Relaxed structures from a DFT study of these cases:
- Cu in place of one Si atom in the top plane of the Ni/Si-terminated NiSi(111) surface; axes b < a < c
- Cu in place of one Si atom 0.3 Å below the Ni/Si-terminated NiSi(111) surface; axes b < a < c
- Cu in place of one Si atom 2.5 Å below the Ni/Si-terminated NiSi(111) surface; axes b < a < c
- Cu in place of one Si atom 4.9 Å below the Ni/Si-terminated NiSi(111) surface; axes b < a < c

They can include metastable forms, forms that only their symmetry keeps from distorting, and reference structures, such as a clean host or a free molecule. Many lattices were held, and may come from another functional. Learned potentials proposed many of the starting structures, and made any amorphous part.

A slab (1 Cu, 36 Ni and 39 Si atoms), relaxed in rev-vdW-DF2 with the first 26 atoms held:
76
Lattice="10.154 0 0 -0.47 7.5943 0 0 0 24.3" pbc="T T F"
Si 8.977 0.833 5.5
Si 3.665 4.63 5.5
Ni 1.128 0.699 5.714
Ni 5.97 4.496 5.714
Si 5.958 2.223 5.849
Si 0.646 6.02 5.849
Si 3.379 1.497 5.925
Si 8.221 5.294 5.925
Ni 8.209 3.022 6.06
Ni 2.897 6.819 6.06
Si 0.36 2.887 6.274
Si 5.202 6.684 6.274
Ni 7.278 0.711 7.01
Ni 1.966 4.508 7.01
Ni 4.285 3.147 7.279
Ni 9.127 6.944 7.279
Si 1.049 0.97 8.015
Si 5.891 4.768 8.015
Ni 3.354 0.836 8.229
Ni 8.196 4.633 8.229
Si 5.605 1.635 8.44
Si 8.184 2.361 8.365
Si 0.293 5.432 8.44
Si 2.872 6.158 8.365
Ni 0.281 3.159 8.575
Ni 5.123 6.956 8.575
Si 2.585 3.021 8.776
Si 7.427 6.819 8.772
Ni 4.187 4.653 9.549
Ni 9.506 0.854 9.554
Ni 6.496 3.297 9.796
Ni 1.181 7.091 9.8
Si 3.24 1.129 10.533
Si 8.08 4.938 10.524
Ni 5.562 0.999 10.74
Ni 0.245 4.801 10.752
Si 7.813 1.778 10.939
Si 0.223 2.53 10.888
Si 5.051 6.324 10.899
Si 2.497 5.579 10.961
Ni 2.472 3.307 11.097
Ni 7.309 7.099 11.086
Si 4.788 3.175 11.301
Si 9.632 6.977 11.322
Ni 1.534 1.02 12.049
Ni 6.369 4.815 12.038
Ni 8.682 3.458 12.271
Ni 3.375 7.244 12.298
Si 5.443 1.282 13.051
Si 0.124 5.075 13.082
Ni 7.748 1.157 13.222
Ni 2.429 4.946 13.258
Si 2.379 2.695 13.422
Si 7.241 6.48 13.404
Si 9.989 1.961 13.487
Si 4.656 5.738 13.537
Ni 4.663 3.463 13.574
Ni 9.504 7.267 13.603
Si 6.981 3.331 13.786
Si 1.671 7.112 13.818
Ni 3.698 1.19 14.48
Ni 8.556 4.991 14.549
Ni 5.611 7.419 14.801
Ni 0.748 3.629 14.884
Si 7.547 1.389 15.617
Ni 9.888 1.383 15.71
Ni 4.63 5.006 15.717
Si 2.286 5.252 15.681
Si 4.599 2.748 15.901
Si 2.044 2.011 15.955
Ni 6.742 3.59 15.99
Si 6.804 5.893 16.022
Si 9.172 6.759 15.981
Ni 1.207 7.34 15.975
Si 8.989 3.393 16.219
Cu 3.647 7.171 16.234

A slab (1 Cu, 36 Ni and 39 Si atoms), relaxed in rev-vdW-DF2 with the first 26 atoms held:
76
Lattice="10.154 0 0 -0.47 7.5943 0 0 0 24.3" pbc="T T F"
Si 8.977 0.833 5.5
Si 3.665 4.63 5.5
Ni 1.128 0.699 5.714
Ni 5.97 4.496 5.714
Si 5.958 2.223 5.849
Si 0.646 6.02 5.849
Si 3.379 1.497 5.925
Si 8.221 5.294 5.925
Ni 8.209 3.022 6.06
Ni 2.897 6.819 6.06
Si 0.36 2.887 6.274
Si 5.202 6.684 6.274
Ni 7.278 0.711 7.01
Ni 1.966 4.508 7.01
Ni 4.285 3.147 7.279
Ni 9.127 6.944 7.279
Si 1.049 0.97 8.015
Si 5.891 4.768 8.015
Ni 3.354 0.836 8.229
Ni 8.196 4.633 8.229
Si 5.605 1.635 8.44
Si 8.184 2.361 8.365
Si 0.293 5.432 8.44
Si 2.872 6.158 8.365
Ni 0.281 3.159 8.575
Ni 5.123 6.956 8.575
Si 2.583 3.022 8.772
Si 7.426 6.815 8.77
Ni 9.503 0.852 9.557
Ni 4.19 4.653 9.55
Ni 6.499 3.297 9.802
Ni 1.17 7.091 9.806
Si 3.228 1.14 10.524
Si 8.088 4.933 10.53
Ni 5.554 1.002 10.729
Ni 0.252 4.801 10.766
Si 0.214 2.527 10.898
Si 2.501 5.582 10.943
Si 5.052 6.328 10.886
Si 7.806 1.77 10.952
Ni 2.467 3.307 11.088
Ni 7.299 7.095 11.078
Si 4.784 3.172 11.3
Si 9.62 6.981 11.34
Ni 6.37 4.817 12.039
Ni 1.53 1.028 12.052
Ni 8.686 3.442 12.277
Ni 3.367 7.264 12.277
Si 5.453 1.288 13.042
Si 0.104 5.087 13.089
Ni 2.415 4.94 13.216
Ni 7.759 1.137 13.251
Si 2.389 2.684 13.425
Si 7.264 6.474 13.408
Si 9.984 1.933 13.529
Si 4.655 5.744 13.472
Ni 4.66 3.472 13.574
Ni 9.51 7.25 13.614
Si 6.965 3.289 13.779
Si 1.663 7.121 13.799
Ni 3.754 1.202 14.522
Ni 8.513 4.891 14.509
Ni 5.549 7.422 14.818
Ni 0.733 3.648 14.865
Si 2.273 5.187 15.629
Si 7.608 1.334 15.663
Ni 4.65 5.178 15.712
Ni 9.983 1.398 15.774
Si 4.485 2.939 15.944
Si 6.915 5.917 15.935
Si 2.086 2.109 16.027
Ni 6.701 3.591 15.977
Ni 1.431 7.425 15.968
Cu 9.191 6.636 16.079
Si 8.979 3.365 16.2
Si 3.668 7.185 16.192

A slab (1 Cu, 36 Ni and 39 Si atoms), relaxed in rev-vdW-DF2 with the first 26 atoms held:
76
Lattice="10.154 0 0 -0.47 7.5943 0 0 0 24.3" pbc="T T F"
Si 8.977 0.833 5.5
Si 3.665 4.63 5.5
Ni 1.128 0.699 5.714
Ni 5.97 4.496 5.714
Si 5.958 2.223 5.849
Si 0.646 6.02 5.849
Si 3.379 1.497 5.925
Si 8.221 5.294 5.925
Ni 8.209 3.022 6.06
Ni 2.897 6.819 6.06
Si 0.36 2.887 6.274
Si 5.202 6.684 6.274
Ni 7.278 0.711 7.01
Ni 1.966 4.508 7.01
Ni 4.285 3.147 7.279
Ni 9.127 6.944 7.279
Si 1.049 0.97 8.015
Si 5.891 4.768 8.015
Ni 3.354 0.836 8.229
Ni 8.196 4.633 8.229
Si 5.605 1.635 8.44
Si 8.184 2.361 8.365
Si 0.293 5.432 8.44
Si 2.872 6.158 8.365
Ni 0.281 3.159 8.575
Ni 5.123 6.956 8.575
Si 2.585 3.025 8.775
Si 7.43 6.824 8.782
Ni 9.507 0.855 9.56
Ni 4.188 4.663 9.553
Ni 6.494 3.296 9.793
Ni 1.191 7.081 9.798
Si 3.242 1.134 10.525
Si 8.08 4.929 10.526
Ni 5.571 1.019 10.741
Ni 0.247 4.803 10.747
Si 0.205 2.548 10.879
Si 5.045 6.344 10.885
Si 7.815 1.788 10.966
Si 2.481 5.58 11.024
Ni 2.469 3.308 11.08
Ni 7.315 7.101 11.106
Si 4.776 3.179 11.294
Si 9.635 6.953 11.316
Ni 1.483 1.013 11.958
Ni 6.351 4.816 12.018
Ni 8.705 3.472 12.291
Ni 3.393 7.269 12.259
Si 5.412 1.295 13.063
Si 0.165 5.165 13.107
Ni 7.699 1.145 13.242
Ni 2.427 4.831 13.295
Si 9.985 1.88 13.423
Si 2.387 2.56 13.395
Si 7.137 6.462 13.423
Si 4.607 5.737 13.453
Ni 4.652 3.475 13.565
Ni 9.314 7.226 13.561
Si 6.956 3.31 13.757
Cu 1.611 7.14 13.881
Ni 8.512 4.952 14.506
Ni 3.768 1.239 14.597
Ni 0.663 3.552 14.806
Ni 5.485 7.395 14.847
Si 7.436 1.385 15.638
Si 2.035 5.208 15.624
Ni 9.823 1.318 15.651
Ni 4.508 5.16 15.69
Si 4.445 2.945 15.923
Ni 6.642 3.626 15.948
Si 9.233 6.685 15.918
Si 1.954 2.001 15.974
Si 6.823 5.898 16
Si 3.473 7.125 16.065
Si 8.908 3.34 16.155
Ni 1.225 7.356 16.258

A slab (1 Cu, 36 Ni and 39 Si atoms), relaxed in rev-vdW-DF2 with the first 26 atoms held:
76
Lattice="10.154 0 0 -0.47 7.5943 0 0 0 24.3" pbc="T T F"
Si 8.977 0.833 5.5
Si 3.665 4.63 5.5
Ni 1.128 0.699 5.714
Ni 5.97 4.496 5.714
Si 5.958 2.223 5.849
Si 0.646 6.02 5.849
Si 3.379 1.497 5.925
Si 8.221 5.294 5.925
Ni 8.209 3.022 6.06
Ni 2.897 6.819 6.06
Si 0.36 2.887 6.274
Si 5.202 6.684 6.274
Ni 7.278 0.711 7.01
Ni 1.966 4.508 7.01
Ni 4.285 3.147 7.279
Ni 9.127 6.944 7.279
Si 1.049 0.97 8.015
Si 5.891 4.768 8.015
Ni 3.354 0.836 8.229
Ni 8.196 4.633 8.229
Si 5.605 1.635 8.44
Si 8.184 2.361 8.365
Si 0.293 5.432 8.44
Si 2.872 6.158 8.365
Ni 0.281 3.159 8.575
Ni 5.123 6.956 8.575
Si 2.573 3.022 8.766
Si 7.43 6.807 8.78
Ni 9.461 0.849 9.482
Ni 4.171 4.64 9.536
Ni 1.193 7.083 9.746
Ni 6.505 3.297 9.812
Si 3.191 1.129 10.521
Si 8.1 5.009 10.552
Ni 5.497 1 10.732
Ni 0.229 4.689 10.729
Si 7.8 1.714 10.91
Si 0.199 2.423 10.879
Si 2.414 5.559 10.925
Si 4.962 6.308 10.888
Ni 2.444 3.293 11.072
Ni 7.111 7.069 11.052
Si 4.754 3.156 11.291
Cu 9.536 6.948 11.374
Ni 6.319 4.792 12.023
Ni 1.545 1.026 12.078
Ni 8.643 3.419 12.238
Ni 3.307 7.229 12.264
Si 0.02 5.129 13.01
Si 5.375 1.259 13.056
Ni 7.683 1.113 13.196
Ni 2.349 4.927 13.211
Si 2.332 2.688 13.405
Si 7.205 6.463 13.369
Si 9.934 1.882 13.457
Si 4.608 5.722 13.462
Ni 4.608 3.451 13.583
Si 6.934 3.284 13.734
Si 1.573 7.081 13.752
Ni 9.421 7.238 13.794
Ni 3.637 1.158 14.512
Ni 8.481 4.947 14.538
Ni 0.617 3.598 14.808
Ni 5.472 7.385 14.844
Si 7.453 1.366 15.601
Si 2.124 5.155 15.616
Ni 4.509 5.155 15.698
Ni 9.825 1.38 15.752
Si 4.351 2.921 15.933
Ni 6.574 3.585 15.914
Ni 1.248 7.383 15.945
Si 1.953 2.084 15.982
Si 6.798 5.87 15.985
Si 9.165 6.726 16.054
Si 8.848 3.365 16.2
Si 3.52 7.144 16.186
